Relaxed structures from a DFT study of interstitial Li inside the layer in free-standing monolayer 2H-MoSe2

They can include metastable forms and reference structures, such as a clean host or a free molecule. Learned potentials proposed many of the starting structures, and made any amorphous part.

A slab (LiMo36Se72, net moment 3 μB), relaxed in HSE06:
109
Lattice="19.6876 0 0 -9.8438 17.05 0 0 0 19" pbc="T T F"
Se 6.569 1.897 7.848
Se 9.833 1.897 7.848
Se 8.201 4.74 7.849
Se -1.643 4.902 7.754
Se -3.296 7.623 7.85
Se 3.284 7.586 7.848
Se 6.563 7.578 7.85
Se 9.839 7.578 7.849
Se 13.117 7.586 7.848
Se -4.918 10.424 7.844
Se -1.643 10.433 7.845
Se 1.633 10.424 7.844
Se 4.916 10.412 7.848
Se 11.486 10.412 7.848
Se -3.273 13.256 7.845
Se -0.013 13.256 7.845
Se -8.063 16.022 7.755
Se 4.777 16.022 7.754
Se -1.643 16.097 7.844
Se -0.003 1.895 7.916
Se 3.296 1.889 7.853
Se 13.106 1.889 7.852
Se 16.405 1.895 7.915
Se 4.922 4.738 7.855
Se 11.48 4.738 7.855
Se 1.641 4.755 7.853
Se 14.76 4.755 7.852
Se 0.011 7.622 7.85
Se 8.201 10.419 7.855
Se -6.533 13.23 7.85
Se 3.248 13.229 7.85
Se 6.547 13.251 7.853
Se 9.855 13.251 7.853
Se -4.88 16.093 7.85
Se 1.594 16.093 7.85
Se 8.201 16.105 7.916
Mo 6.583 0.001 9.501
Mo 9.819 0.001 9.501
Li 18.045 0.948 9.495
Mo 4.932 2.835 9.501
Mo 8.201 2.847 9.501
Mo 11.47 2.835 9.501
Mo 1.682 2.868 9.5
Mo 14.72 2.868 9.499
Mo -1.643 3.198 9.499
Mo -3.277 5.735 9.5
Mo -0.009 5.735 9.5
Mo 3.278 5.699 9.501
Mo 6.563 5.686 9.501
Mo 9.839 5.686 9.501
Mo 13.124 5.699 9.501
Mo -4.936 8.546 9.501
Mo 1.65 8.546 9.501
Mo 4.923 8.524 9.501
Mo 8.201 8.523 9.501
Mo 11.479 8.524 9.501
Mo -1.643 8.553 9.501
Mo -6.553 11.348 9.501
Mo 3.267 11.348 9.501
Mo -3.28 11.37 9.502
Mo -0.006 11.37 9.501
Mo 6.548 11.361 9.501
Mo 9.854 11.361 9.501
Mo -8.158 14.19 9.501
Mo -4.9 14.196 9.501
Mo -1.643 14.205 9.502
Mo 1.615 14.196 9.501
Mo 4.872 14.19 9.5
Mo 8.201 14.159 9.5
Mo -9.538 16.874 9.499
Mo 6.253 16.874 9.499
Mo -6.524 17.02 9.501
Mo 3.238 17.02 9.5
Se -0.004 1.895 11.082
Se 3.295 1.89 11.148
Se 13.107 1.89 11.148
Se 16.406 1.895 11.081
Se 4.921 4.738 11.146
Se 11.481 4.738 11.146
Se 1.641 4.754 11.148
Se 14.761 4.754 11.148
Se 8.201 10.419 11.146
Se 6.547 13.252 11.148
Se 9.855 13.252 11.148
Se 8.201 16.106 11.081
Se 6.569 1.897 11.154
Se 9.833 1.897 11.154
Se 8.201 4.74 11.153
Se -1.643 4.9 11.246
Se -3.296 7.622 11.152
Se 0.01 7.622 11.152
Se 3.284 7.586 11.154
Se 6.563 7.578 11.153
Se 9.839 7.578 11.153
Se 13.117 7.586 11.154
Se -4.918 10.424 11.158
Se -1.643 10.432 11.157
Se 1.633 10.424 11.158
Se 4.916 10.413 11.154
Se 11.486 10.412 11.154
Se -6.534 13.23 11.152
Se 3.248 13.23 11.152
Se -3.273 13.256 11.158
Se -0.013 13.256 11.157
Se -8.064 16.022 11.246
Se 4.778 16.023 11.245
Se -4.881 16.094 11.152
Se -1.643 16.098 11.158
Se 1.595 16.094 11.152

A slab (LiMo36Se72, net moment 1 μB), relaxed in HSE06:
109
Lattice="19.6876 0 0 -9.8438 17.05 0 0 0 19" pbc="T T F"
Se 6.573 1.894 7.848
Se 9.835 1.894 7.848
Se -1.64 4.893 7.76
Se 3.287 7.584 7.848
Se 6.566 7.576 7.85
Se 13.12 7.584 7.849
Se -4.916 10.42 7.845
Se -1.64 10.428 7.846
Se 1.635 10.421 7.845
Se 4.919 10.41 7.848
Se 11.488 10.41 7.848
Se -3.27 13.253 7.846
Se -0.01 13.253 7.846
Se -8.059 16.021 7.756
Se 4.778 16.02 7.757
Se -4.876 16.09 7.849
Se -1.64 16.094 7.844
Se 0.006 1.896 7.909
Se 3.301 1.887 7.852
Se 13.107 1.887 7.853
Se 16.402 1.895 7.911
Se 4.925 4.736 7.855
Se 8.204 4.738 7.85
Se 11.483 4.736 7.856
Se 1.646 4.752 7.852
Se 14.762 4.752 7.853
Se -3.294 7.617 7.851
Se 0.013 7.617 7.851
Se 9.842 7.576 7.85
Se 8.203 10.417 7.855
Se -6.532 13.228 7.851
Se 3.251 13.227 7.851
Se 6.55 13.25 7.852
Se 9.857 13.25 7.852
Se 1.595 16.09 7.85
Se 8.203 16.105 7.913
Mo 6.586 -0.002 9.501
Li 18.047 0.93 9.485
Mo 4.936 2.833 9.501
Mo 8.204 2.844 9.501
Mo 11.472 2.833 9.501
Mo 1.687 2.866 9.499
Mo 14.721 2.865 9.5
Mo -1.64 3.181 9.499
Mo -3.275 5.729 9.501
Mo -0.005 5.729 9.501
Mo 3.282 5.696 9.501
Mo 6.566 5.684 9.501
Mo 9.841 5.684 9.502
Mo 13.126 5.696 9.502
Mo -4.933 8.542 9.502
Mo -1.64 8.549 9.502
Mo 1.652 8.542 9.502
Mo 4.926 8.522 9.501
Mo 8.204 8.521 9.501
Mo 11.481 8.523 9.502
Mo -6.551 11.346 9.501
Mo 3.27 11.345 9.502
Mo -3.278 11.366 9.502
Mo -0.003 11.366 9.502
Mo 6.55 11.36 9.501
Mo 9.857 11.361 9.501
Mo -8.157 14.189 9.5
Mo -4.898 14.194 9.501
Mo -1.641 14.202 9.502
Mo 1.617 14.193 9.502
Mo 4.876 14.189 9.501
Mo 8.204 14.158 9.499
Mo -9.536 16.877 9.498
Mo 6.255 16.876 9.499
Mo -6.519 17.018 9.5
Mo -0.023 17.048 9.502
Mo 3.238 17.017 9.501
Se 0.005 1.894 11.085
Se 3.299 1.888 11.147
Se 13.108 1.887 11.148
Se 16.404 1.893 11.085
Se 4.925 4.736 11.147
Se 11.483 4.736 11.147
Se 1.645 4.75 11.148
Se 14.763 4.75 11.149
Se 8.204 10.418 11.146
Se 6.551 13.251 11.148
Se 9.856 13.252 11.147
Se 8.204 16.107 11.081
Se 6.572 1.894 11.154
Se 9.835 1.894 11.155
Se 8.204 4.738 11.153
Se -1.64 4.89 11.242
Se -3.293 7.616 11.152
Se 0.013 7.616 11.152
Se 3.288 7.583 11.154
Se 6.566 7.576 11.153
Se 9.841 7.576 11.153
Se 13.12 7.583 11.155
Se -4.916 10.421 11.159
Se -1.641 10.428 11.158
Se 1.635 10.42 11.159
Se 4.919 10.411 11.155
Se 11.488 10.411 11.154
Se -6.533 13.229 11.151
Se 3.252 13.228 11.152
Se -3.271 13.253 11.158
Se -0.01 13.253 11.158
Se -8.061 16.023 11.243
Se 4.78 16.021 11.244
Se -4.877 16.091 11.152
Se -1.641 16.094 11.159
Se 1.596 16.091 11.153

A slab (LiMo36Se72, net moment 1 μB), relaxed in HSE06:
109
Lattice="19.6876 0 0 -9.8438 17.05 0 0 0 19" pbc="T T F"
Se 6.571 1.895 7.847
Se 9.835 1.896 7.847
Se 8.203 4.739 7.849
Se -1.643 4.9 7.756
Se -3.294 7.622 7.849
Se 0.013 7.62 7.85
Se 3.286 7.584 7.847
Se 6.565 7.576 7.849
Se 9.841 7.576 7.849
Se 13.12 7.585 7.847
Se -4.915 10.423 7.843
Se -1.64 10.432 7.844
Se 1.636 10.423 7.843
Se 4.919 10.411 7.847
Se 11.488 10.41 7.847
Se -6.53 13.227 7.849
Se 3.253 13.23 7.85
Se -3.27 13.255 7.844
Se -0.009 13.256 7.844
Se -8.062 16.018 7.756
Se 4.786 16.024 7.759
Se -4.879 16.092 7.85
Se -1.64 16.096 7.843
Se 1.6 16.093 7.85
Se -0.004 1.892 7.916
Se 3.296 1.888 7.852
Se 13.109 1.89 7.852
Se 16.403 1.897 7.912
Se 4.923 4.736 7.855
Se 11.482 4.737 7.855
Se 1.642 4.751 7.852
Se 14.762 4.755 7.852
Se 8.203 10.416 7.855
Se 6.551 13.249 7.852
Se 9.858 13.248 7.852
Se 8.204 16.098 7.913
Mo 6.585 0 9.5
Mo 9.822 0 9.5
Li 18.061 0.955 9.498
Mo 4.933 2.833 9.5
Mo 8.202 2.845 9.5
Mo 11.472 2.834 9.5
Mo 1.683 2.866 9.5
Mo 14.721 2.868 9.5
Mo -1.645 3.194 9.5
Mo -3.276 5.737 9.5
Mo -0.007 5.732 9.5
Mo 3.279 5.697 9.5
Mo 6.565 5.684 9.5
Mo 9.84 5.685 9.5
Mo 13.125 5.698 9.5
Mo -4.933 8.545 9.5
Mo 1.652 8.544 9.5
Mo 4.925 8.522 9.5
Mo 8.203 8.521 9.5
Mo 11.481 8.523 9.5
Mo -1.641 8.553 9.5
Mo -6.55 11.346 9.5
Mo 3.271 11.347 9.5
Mo -3.277 11.369 9.5
Mo -0.002 11.369 9.5
Mo 6.55 11.359 9.5
Mo 9.857 11.359 9.5
Mo -8.154 14.186 9.5
Mo -4.898 14.194 9.5
Mo -1.639 14.205 9.5
Mo 1.619 14.196 9.5
Mo 4.878 14.19 9.5
Mo 8.204 14.156 9.5
Mo -9.54 16.869 9.5
Mo 6.267 16.879 9.5
Mo -6.524 17.019 9.5
Mo 3.243 17.021 9.5
Se -0.005 1.892 11.084
Se 3.295 1.888 11.148
Se 13.109 1.89 11.148
Se 16.403 1.897 11.087
Se 4.923 4.736 11.146
Se 11.482 4.737 11.146
Se 1.642 4.751 11.148
Se 14.762 4.755 11.148
Se 8.203 10.417 11.146
Se 6.551 13.249 11.148
Se 9.858 13.248 11.148
Se 8.204 16.098 11.087
Se 6.571 1.895 11.154
Se 9.835 1.896 11.153
Se 8.203 4.739 11.152
Se -1.643 4.9 11.244
Se -3.294 7.622 11.152
Se 0.013 7.62 11.151
Se 3.286 7.584 11.154
Se 6.565 7.576 11.152
Se 9.841 7.576 11.152
Se 13.12 7.585 11.154
Se -4.915 10.423 11.158
Se -1.64 10.432 11.156
Se 1.636 10.423 11.157
Se 4.919 10.411 11.153
Se 11.488 10.411 11.154
Se -6.53 13.227 11.152
Se 3.253 13.23 11.151
Se -3.27 13.255 11.156
Se -0.009 13.256 11.156
Se -8.062 16.019 11.244
Se 4.786 16.024 11.241
Se -4.879 16.092 11.151
Se -1.64 16.097 11.157
Se 1.6 16.093 11.151

A slab (LiMo36Se72, charge -1, net moment 2 μB), relaxed in r2SCAN+rVV10:
109
Lattice="19.822 0 0 -9.911 17.1663 0 0 0 19" pbc="T T F"
Se 3.311 1.894 7.848
Se 6.613 1.906 7.842
Se 9.906 1.906 7.843
Se 13.208 1.895 7.849
Se 1.645 4.78 7.849
Se 4.952 4.765 7.849
Se 8.26 4.769 7.844
Se 14.874 4.78 7.85
Se -1.652 4.931 7.753
Se 3.306 7.634 7.843
Se 6.609 7.628 7.844
Se 9.91 7.628 7.845
Se 13.213 7.633 7.844
Se -3.313 7.675 7.844
Se 0.01 7.675 7.843
Se -4.948 10.493 7.837
Se -1.651 10.504 7.838
Se 1.646 10.494 7.838
Se 4.953 10.485 7.843
Se 8.259 10.494 7.85
Se 11.567 10.485 7.843
Se -6.571 13.319 7.842
Se -3.289 13.343 7.837
Se -0.011 13.344 7.838
Se 3.269 13.319 7.843
Se 6.594 13.351 7.849
Se 9.925 13.351 7.848
Se -8.119 16.13 7.751
Se 4.814 16.13 7.754
Se -4.909 16.196 7.841
Se -1.65 16.204 7.837
Se 1.608 16.197 7.844
Se -0.007 1.904 7.905
Se 16.526 1.902 7.906
Se 11.567 4.765 7.851
Se 8.259 16.221 7.906
Li 18.169 0.954 9.49
Mo 4.963 2.85 9.5
Mo 11.555 2.85 9.502
Mo 1.676 2.874 9.499
Mo 8.259 2.862 9.501
Mo 14.842 2.875 9.502
Mo -1.65 3.203 9.5
Mo 3.299 5.733 9.5
Mo 6.608 5.721 9.5
Mo 9.911 5.722 9.501
Mo 13.221 5.733 9.502
Mo -3.285 5.78 9.502
Mo -0.019 5.782 9.501
Mo -4.963 8.604 9.502
Mo -1.651 8.617 9.502
Mo 1.661 8.604 9.501
Mo 4.957 8.581 9.501
Mo 8.26 8.582 9.501
Mo 11.562 8.582 9.501
Mo -6.592 11.425 9.5
Mo -3.298 11.446 9.501
Mo -0.004 11.447 9.502
Mo 3.29 11.425 9.502
Mo 6.595 11.442 9.501
Mo 9.924 11.442 9.5
Mo -8.198 14.291 9.499
Mo -4.924 14.287 9.5
Mo -1.651 14.299 9.501
Mo 1.624 14.288 9.502
Mo 4.896 14.29 9.502
Mo 8.26 14.276 9.5
Mo -9.613 16.996 9.499
Mo 6.311 16.993 9.501
Mo -6.564 17.118 9.499
Mo 3.263 17.122 9.502
Mo -3.28 17.162 9.5
Mo -0.022 17.162 9.502
Se -0.008 1.902 11.092
Se 16.529 1.9 11.093
Se 8.261 16.222 11.093
Se 3.311 1.893 11.151
Se 6.612 1.906 11.158
Se 9.905 1.906 11.16
Se 13.208 1.895 11.154
Se 1.645 4.779 11.152
Se 4.951 4.765 11.151
Se 8.259 4.769 11.158
Se 11.567 4.765 11.153
Se 14.874 4.779 11.154
Se -1.651 4.93 11.249
Se 3.306 7.633 11.159
Se 6.609 7.627 11.157
Se 9.91 7.628 11.158
Se 13.213 7.634 11.16
Se -3.313 7.675 11.16
Se 0.01 7.675 11.16
Se -4.948 10.494 11.165
Se -1.651 10.505 11.165
Se 1.646 10.493 11.165
Se 4.953 10.485 11.159
Se 8.26 10.495 11.152
Se 11.567 10.486 11.159
Se -6.571 13.32 11.158
Se -3.29 13.343 11.165
Se -0.012 13.344 11.165
Se 3.269 13.319 11.16
Se 6.595 13.351 11.153
Se 9.926 13.352 11.152
Se -8.119 16.131 11.247
Se 4.816 16.131 11.248
Se -4.91 16.196 11.158
Se -1.652 16.204 11.165
Se 1.608 16.198 11.16

A slab (LiMo36Se72, charge -1), relaxed in r2SCAN+rVV10:
109
Lattice="19.822 0 0 -9.911 17.1663 0 0 0 19" pbc="T T F"
Se 4.774 16.106 7.714
Se 3.355 1.909 7.847
Se 6.634 1.909 7.84
Se 9.92 1.899 7.839
Se 14.883 4.75 7.842
Se 1.681 4.809 7.847
Se 4.98 4.781 7.843
Se 8.279 4.773 7.842
Se 11.582 4.755 7.849
Se -1.623 4.881 7.784
Se -3.308 7.64 7.846
Se 3.32 7.649 7.84
Se 6.623 7.642 7.842
Se 9.92 7.633 7.841
Se 13.218 7.624 7.84
Se 0.013 7.669 7.834
Se -4.96 10.486 7.837
Se -1.665 10.489 7.835
Se 1.636 10.488 7.834
Se 4.954 10.499 7.839
Se 8.258 10.511 7.849
Se 11.561 10.493 7.84
Se -6.599 13.34 7.847
Se -3.31 13.338 7.835
Se -0.034 13.33 7.832
Se 3.244 13.309 7.838
Se 9.905 13.372 7.843
Se -8.145 16.179 7.784
Se -4.913 16.201 7.834
Se -1.661 16.197 7.834
Se 1.586 16.179 7.838
Se 13.223 1.869 7.852
Se 16.564 1.882 7.915
Se 0.084 1.954 7.86
Se 6.579 13.375 7.852
Se 8.262 16.262 7.915
Li 17.997 0.852 9.502
Mo 11.57 2.836 9.499
Mo 1.719 2.898 9.499
Mo 4.995 2.869 9.498
Mo 8.28 2.862 9.498
Mo 14.865 2.857 9.5
Mo -1.524 3.101 9.5
Mo -3.282 5.731 9.499
Mo 3.332 5.75 9.498
Mo 6.629 5.733 9.498
Mo 9.928 5.724 9.498
Mo 13.235 5.719 9.499
Mo 0.008 5.787 9.498
Mo -1.649 8.597 9.498
Mo 1.659 8.6 9.498
Mo 4.969 8.597 9.498
Mo 8.271 8.594 9.498
Mo 11.568 8.584 9.498
Mo 14.86 8.588 9.498
Mo -3.312 11.438 9.498
Mo -0.02 11.435 9.498
Mo 3.279 11.42 9.498
Mo 13.217 11.434 9.498
Mo 6.591 11.46 9.499
Mo 9.92 11.46 9.499
Mo -8.239 14.317 9.499
Mo -4.94 14.298 9.498
Mo -1.668 14.29 9.498
Mo 1.597 14.272 9.499
Mo 4.853 14.298 9.5
Mo 8.257 14.303 9.5
Mo 6.22 16.94 9.501
Mo -6.546 17.138 9.498
Mo 3.248 17.078 9.5
Mo -9.637 17.154 9.5
Mo -3.284 17.161 9.498
Mo -0.031 17.154 9.498
Se 3.355 1.91 11.15
Se 13.222 1.869 11.147
Se 16.564 1.883 11.086
Se 0.085 1.954 11.139
Se 1.681 4.809 11.15
Se 11.581 4.755 11.148
Se 8.259 10.51 11.149
Se 6.579 13.374 11.147
Se 8.263 16.262 11.086
Se 6.634 1.909 11.156
Se 9.919 1.899 11.158
Se 4.98 4.781 11.153
Se 8.279 4.773 11.154
Se 14.883 4.751 11.156
Se -1.622 4.882 11.213
Se -3.308 7.64 11.15
Se 3.32 7.649 11.156
Se 6.623 7.641 11.154
Se 9.92 7.633 11.155
Se 13.218 7.624 11.156
Se 0.013 7.67 11.162
Se -4.96 10.486 11.159
Se -1.665 10.489 11.16
Se 1.636 10.487 11.162
Se 4.954 10.499 11.158
Se 11.562 10.493 11.156
Se -6.598 13.339 11.15
Se -3.31 13.338 11.16
Se -0.035 13.33 11.164
Se 3.243 13.308 11.16
Se 9.905 13.372 11.156
Se -8.144 16.178 11.214
Se -4.912 16.201 11.162
Se -1.661 16.197 11.162
Se 1.585 16.179 11.159
Se 4.773 16.105 11.286

A slab (LiMo36Se72, charge -1, net moment 2 μB), relaxed in HSE06:
109
Lattice="19.6876 0 0 -9.8438 17.05 0 0 0 19" pbc="T T F"
Se -8.058 16.02 7.749
Se -1.647 4.908 7.759
Se 3.282 7.584 7.85
Se -4.916 10.425 7.845
Se -1.64 10.432 7.845
Se 1.634 10.423 7.845
Se 4.917 10.415 7.85
Se -6.522 13.231 7.849
Se 3.247 13.229 7.85
Se -3.264 13.251 7.844
Se -0.01 13.254 7.845
Se 4.772 16.022 7.759
Se -4.875 16.083 7.849
Se -1.642 16.095 7.845
Se -0.014 1.901 7.921
Se 3.285 1.874 7.859
Se 6.563 1.893 7.851
Se 9.831 1.896 7.851
Se 13.107 1.89 7.856
Se 16.409 1.893 7.916
Se 1.635 4.748 7.857
Se 4.914 4.733 7.858
Se 8.197 4.74 7.853
Se 11.478 4.739 7.858
Se 14.761 4.754 7.857
Se -3.296 7.625 7.851
Se 0.01 7.624 7.85
Se 6.56 7.579 7.853
Se 9.837 7.582 7.853
Se 13.117 7.588 7.851
Se 8.202 10.428 7.858
Se 11.486 10.42 7.851
Se 6.55 13.261 7.856
Se 9.863 13.268 7.858
Se 1.593 16.092 7.851
Se 8.193 16.114 7.922
Mo 9.818 -0.001 9.502
Li 18.056 0.943 9.499
Mo 4.925 2.829 9.502
Mo 8.198 2.845 9.502
Mo 11.469 2.836 9.502
Mo 1.665 2.859 9.501
Mo 14.724 2.866 9.502
Mo -1.651 3.196 9.501
Mo -3.28 5.742 9.502
Mo -0.015 5.743 9.502
Mo 3.274 5.698 9.502
Mo 6.558 5.685 9.502
Mo 9.836 5.688 9.502
Mo 13.122 5.7 9.502
Mo -4.934 8.548 9.502
Mo 1.649 8.547 9.502
Mo 4.92 8.526 9.502
Mo 8.199 8.528 9.502
Mo 11.479 8.528 9.502
Mo -1.641 8.556 9.502
Mo 3.267 11.349 9.502
Mo -6.547 11.351 9.502
Mo -3.274 11.367 9.502
Mo -0.004 11.369 9.502
Mo 6.547 11.366 9.502
Mo 9.856 11.371 9.502
Mo -8.13 14.199 9.501
Mo -4.886 14.188 9.501
Mo -1.637 14.202 9.502
Mo 1.614 14.193 9.501
Mo 4.863 14.192 9.501
Mo 8.201 14.18 9.501
Mo -9.534 16.873 9.499
Mo 6.254 16.881 9.5
Mo -6.517 16.991 9.501
Mo -3.259 17.044 9.502
Mo 3.232 17.019 9.501
Se -0.016 1.899 11.079
Se 3.285 1.874 11.144
Se 13.108 1.889 11.147
Se 16.411 1.892 11.086
Se 1.634 4.747 11.147
Se 4.913 4.732 11.146
Se 11.479 4.739 11.147
Se 14.761 4.754 11.148
Se 8.202 10.429 11.145
Se 6.55 13.262 11.146
Se 9.863 13.269 11.144
Se 8.194 16.116 11.078
Se 6.562 1.893 11.153
Se 9.83 1.896 11.154
Se 8.196 4.739 11.152
Se -1.646 4.907 11.244
Se -3.296 7.625 11.153
Se 0.01 7.623 11.153
Se 3.282 7.584 11.154
Se 6.56 7.579 11.151
Se 9.837 7.582 11.152
Se 13.117 7.589 11.154
Se -4.916 10.425 11.159
Se -1.639 10.432 11.158
Se 1.634 10.423 11.159
Se 4.917 10.416 11.154
Se 11.486 10.421 11.153
Se -6.523 13.232 11.154
Se 3.247 13.229 11.153
Se -3.265 13.252 11.159
Se -0.01 13.254 11.158
Se 4.773 16.022 11.242
Se -4.876 16.083 11.154
Se -1.642 16.094 11.159
Se 1.593 16.091 11.152
Se -8.059 16.02 11.251

A slab (LiMo36Se72, charge -1), relaxed in HSE06:
109
Lattice="19.6876 0 0 -9.8438 17.05 0 0 0 19" pbc="T T F"
Se 4.728 15.99 7.728
Se 6.589 1.897 7.849
Se 9.849 1.886 7.848
Se -1.61 4.847 7.797
Se 0.011 7.618 7.842
Se 3.297 7.599 7.849
Se 13.126 7.573 7.849
Se -4.929 10.415 7.846
Se -1.657 10.418 7.845
Se 1.621 10.415 7.843
Se 4.918 10.428 7.848
Se 11.481 10.422 7.849
Se -3.291 13.247 7.845
Se -0.039 13.238 7.841
Se 3.214 13.214 7.845
Se -8.091 16.073 7.797
Se -4.881 16.091 7.842
Se -1.654 16.087 7.843
Se 1.567 16.068 7.845
Se 0.092 1.947 7.867
Se 3.336 1.898 7.856
Se 13.129 1.856 7.861
Se 16.451 1.872 7.923
Se 8.222 4.742 7.851
Se 11.501 4.724 7.857
Se 14.78 4.718 7.85
Se 1.672 4.781 7.856
Se 4.947 4.75 7.852
Se -3.287 7.586 7.855
Se 6.577 7.591 7.851
Se 9.851 7.582 7.85
Se 8.201 10.44 7.857
Se -6.558 13.251 7.855
Se 6.531 13.283 7.861
Se 9.835 13.282 7.85
Se 8.206 16.152 7.923
Mo 0.266 0.003 9.5
Li 17.861 0.839 9.501
Mo 8.223 2.844 9.5
Mo 11.488 2.818 9.5
Mo 14.759 2.84 9.5
Mo 1.713 2.883 9.5
Mo 4.963 2.852 9.5
Mo -1.505 3.07 9.5
Mo -3.262 5.69 9.5
Mo 3.311 5.714 9.5
Mo 6.584 5.695 9.5
Mo 9.859 5.686 9.5
Mo 13.143 5.681 9.5
Mo 0.009 5.751 9.5
Mo -1.64 8.538 9.5
Mo 1.645 8.541 9.5
Mo 4.934 8.54 9.5
Mo 8.214 8.536 9.5
Mo 11.488 8.526 9.5
Mo 14.758 8.529 9.5
Mo 3.253 11.341 9.5
Mo -3.293 11.36 9.5
Mo -0.024 11.356 9.5
Mo 6.544 11.381 9.5
Mo 9.851 11.383 9.5
Mo 13.125 11.357 9.5
Mo -8.187 14.221 9.5
Mo -4.91 14.202 9.5
Mo -1.661 14.193 9.5
Mo 1.58 14.173 9.5
Mo 4.813 14.189 9.5
Mo 8.198 14.203 9.5
Mo 6.172 16.824 9.5
Mo -6.499 17.024 9.5
Mo -3.265 17.045 9.5
Mo -0.037 17.038 9.5
Mo 3.21 16.965 9.5
Se 0.092 1.947 11.133
Se 3.336 1.898 11.144
Se 13.129 1.856 11.139
Se 16.45 1.872 11.077
Se 8.222 4.742 11.149
Se 11.501 4.724 11.143
Se 14.779 4.718 11.15
Se 1.672 4.781 11.144
Se 4.947 4.75 11.148
Se -3.287 7.586 11.144
Se 6.577 7.591 11.149
Se 9.851 7.582 11.15
Se 8.201 10.439 11.143
Se -6.558 13.251 11.144
Se 6.531 13.283 11.139
Se 9.835 13.282 11.15
Se 8.206 16.152 11.077
Se 6.589 1.897 11.151
Se 9.849 1.886 11.152
Se -1.61 4.848 11.203
Se 0.011 7.619 11.158
Se 3.297 7.599 11.151
Se 13.126 7.573 11.15
Se -4.929 10.415 11.154
Se -1.657 10.418 11.155
Se 1.621 10.415 11.156
Se 4.918 10.428 11.152
Se 11.481 10.422 11.15
Se -3.291 13.247 11.155
Se -0.039 13.238 11.159
Se 3.214 13.214 11.155
Se -8.091 16.073 11.203
Se -4.881 16.091 11.158
Se -1.654 16.087 11.156
Se 1.567 16.068 11.155
Se 4.728 15.99 11.272

A slab (LiMo36Se72, charge -1), relaxed in HSE06:
109
Lattice="19.6876 0 0 -9.8438 17.05 0 0 0 19" pbc="T T F"
Se -8.049 16.014 7.745
Se 6.566 1.889 7.849
Se 9.833 1.894 7.849
Se -1.646 4.9 7.759
Se -3.291 7.623 7.848
Se 0.015 7.617 7.849
Se 3.287 7.58 7.848
Se 13.12 7.588 7.848
Se -4.91 10.422 7.843
Se -1.633 10.428 7.844
Se 1.64 10.42 7.843
Se 4.923 10.414 7.848
Se 11.491 10.419 7.849
Se -6.515 13.227 7.848
Se -3.257 13.247 7.843
Se 3.255 13.229 7.85
Se -0.003 13.251 7.844
Se 4.778 16.026 7.76
Se -4.868 16.079 7.847
Se -1.636 16.091 7.843
Se 1.597 16.089 7.849
Se -0.016 1.895 7.922
Se 3.289 1.868 7.857
Se 13.106 1.889 7.853
Se 16.401 1.897 7.909
Se 1.638 4.741 7.855
Se 4.917 4.729 7.857
Se 8.199 4.737 7.85
Se 11.48 4.739 7.855
Se 14.761 4.755 7.853
Se 6.564 7.577 7.85
Se 9.841 7.581 7.85
Se 8.207 10.428 7.857
Se 6.558 13.261 7.855
Se 9.87 13.267 7.857
Se 8.196 16.117 7.922
Li 18.082 0.927 9.498
Mo 4.928 2.825 9.5
Mo 8.2 2.843 9.5
Mo 11.47 2.836 9.5
Mo 1.669 2.853 9.5
Mo 14.721 2.867 9.499
Mo -1.657 3.185 9.499
Mo -3.279 5.741 9.499
Mo -0.012 5.733 9.499
Mo 3.277 5.693 9.5
Mo 6.561 5.683 9.5
Mo 9.838 5.687 9.5
Mo 13.123 5.699 9.499
Mo -4.929 8.546 9.5
Mo 1.654 8.542 9.5
Mo 4.925 8.524 9.5
Mo 8.203 8.527 9.5
Mo 11.482 8.527 9.5
Mo -1.636 8.551 9.5
Mo -6.541 11.347 9.5
Mo 3.273 11.347 9.5
Mo -3.268 11.364 9.5
Mo 0.003 11.365 9.5
Mo 6.552 11.365 9.5
Mo 9.862 11.37 9.5
Mo -8.122 14.196 9.5
Mo -4.879 14.184 9.5
Mo -1.631 14.198 9.5
Mo 1.621 14.192 9.5
Mo 4.873 14.194 9.5
Mo 8.208 14.179 9.5
Mo -9.52 16.865 9.499
Mo 6.258 16.893 9.5
Mo -6.51 16.985 9.5
Mo -3.253 17.041 9.5
Mo -0.021 17.046 9.5
Mo 3.234 17.019 9.5
Se -0.017 1.895 11.076
Se 3.289 1.868 11.143
Se 13.107 1.889 11.146
Se 16.401 1.898 11.088
Se 1.638 4.741 11.145
Se 4.917 4.729 11.143
Se 8.199 4.738 11.15
Se 11.48 4.739 11.144
Se 14.761 4.755 11.145
Se 0.015 7.616 11.15
Se 6.564 7.577 11.149
Se 9.841 7.581 11.15
Se 8.207 10.428 11.143
Se 6.558 13.261 11.145
Se 9.87 13.267 11.143
Se 8.196 16.117 11.077
Se 6.566 1.89 11.151
Se 9.833 1.894 11.151
Se -1.646 4.899 11.239
Se -3.291 7.622 11.151
Se 3.287 7.58 11.152
Se 13.12 7.587 11.151
Se -4.91 10.422 11.157
Se -1.633 10.427 11.156
Se 1.64 10.42 11.157
Se 4.923 10.414 11.152
Se 11.491 10.419 11.151
Se -6.515 13.227 11.153
Se -3.257 13.247 11.158
Se 3.256 13.229 11.15
Se -0.003 13.251 11.157
Se 4.778 16.026 11.239
Se -4.868 16.079 11.153
Se -1.636 16.091 11.157
Se 1.597 16.089 11.151
Se -8.05 16.015 11.255
